Relaxed structures: Im-3m Li(100) on Fd-3m Bi2Ir2O7(100)

4 cells of Li(100) on 1 of Bi2Ir2O7(100), with [010] along [011]; the film is strained by +4.9% and +4.9% in the plane and −6.2% along its normal. The learned potential PET-MAD placed the film on the substrate, for up to three pairs of terminations. DFT then relaxed up to 6 Å on each side of the interface, with the rest of the substrate held and the rest of the film rigid, and the same atoms of each slab alone.

The interface (Bi10Ir10Li28O35), relaxed in r2SCAN+rVV10:
83
Lattice="7.2885 0 0 0 7.2885 0 0 0 35.84" pbc="T T F"
Bi 3.641 1.393 6.584
Ir 7.285 5.726 6.86
O 3.645 3.382 7.185
O 0 3.889 7.236
O 1.641 5.985 7.635
O 5.637 5.989 7.629
O 1.661 1.521 7.675
O 5.624 1.519 7.676
O 3.643 0.129 8.329
Bi 1.86 3.547 8.666
Bi 5.423 3.544 8.663
Ir 1.842 0.048 9.039
Ir 5.447 0.048 9.039
O 0 7.279 9.805
O 0.001 3.601 10.045
O 2.132 1.543 10.277
O 5.158 1.545 10.277
O 2.123 5.849 10.318
O 5.168 5.851 10.319
O 3.643 3.658 10.736
Bi 0.002 5.453 11.438
Bi 0 1.895 11.518
Ir 3.645 1.857 11.548
Ir 3.647 5.463 11.543
O 3.644 0 12.364
O 0 0 12.817
O 2.143 2.143 12.817
O 5.146 2.143 12.817
O 2.143 5.146 12.817
O 5.146 5.146 12.817
O 0 3.644 13.271
Ir 1.817 3.666 14.068
Ir 5.466 3.662 14.079
Bi 1.815 7.284 14.099
Bi 5.466 0.058 14.156
O 3.634 3.722 14.881
O 1.533 5.205 15.34
O 5.755 2.064 15.372
O 5.684 5.235 15.352
O 1.549 2.174 15.453
O 0.049 0.039 15.778
O 3.731 0.014 15.788
Bi 3.608 5.301 16.625
Ir 7.243 5.49 16.582
Ir 7.259 1.852 16.741
Bi 3.466 1.969 16.732
O 6.833 3.685 17.186
O 1.463 5.697 17.929
O 5.845 5.783 18.031
O 5.824 1.643 18.229
Ir 1.853 0.397 18.251
O 1.259 2.282 18.272
Li 5.02 0.026 18.566
Bi 5.816 3.749 19.12
Li 0.055 6.139 19.11
O 3.414 6.729 19.107
Li 2.587 5.148 19.327
Li 0.014 1.441 19.501
Li 2.391 2.587 19.602
O 3.748 3.731 19.58
Li 3.146 0.224 20.662
Li 3.716 3.945 21.393
Li 0.088 3.924 21.614
Li 5.515 6.098 22.584
Li 5.448 1.878 22.682
Li 1.798 1.929 22.812
Li 1.751 5.965 22.799
Li 3.616 0.319 24.628
Li 7.26 0.319 24.628
Li 3.616 3.963 24.628
Li 7.26 3.963 24.628
Li 1.794 2.145 26.223
Li 5.439 2.145 26.223
Li 1.794 5.789 26.223
Li 5.439 5.789 26.223
Li 3.619 0.33 27.773
Li 7.263 0.33 27.773
Li 3.619 3.974 27.773
Li 7.263 3.974 27.773
Li 1.796 2.155 29.494
Li 5.441 2.155 29.494
Li 1.796 5.799 29.494
Li 5.441 5.799 29.494

The strained slab of Im-3m Li(100) alone (Li28), relaxed in r2SCAN+rVV10:
28
Lattice="7.2885 0 0 0 7.2885 0 0 0 23.04" pbc="T T F"
Li 1.821 2.146 6.653
Li 5.466 2.146 6.653
Li 1.821 5.79 6.653
Li 5.466 5.79 6.653
Li 3.643 0.321 8.374
Li 7.287 0.321 8.374
Li 3.643 3.965 8.374
Li 7.287 3.965 8.374
Li 1.82 2.136 9.924
Li 5.464 2.136 9.924
Li 1.82 5.78 9.924
Li 5.464 5.78 9.924
Li 3.642 0.31 11.521
Li 7.286 0.31 11.521
Li 3.642 3.955 11.521
Li 7.286 3.955 11.521
Li 1.82 2.136 13.116
Li 5.464 2.136 13.116
Li 1.82 5.78 13.116
Li 5.464 5.78 13.116
Li 0 0.322 14.666
Li 3.644 0.322 14.666
Li 0 3.966 14.666
Li 3.644 3.966 14.666
Li 1.822 2.146 16.387
Li 5.466 2.146 16.387
Li 1.822 5.79 16.387
Li 5.466 5.79 16.387
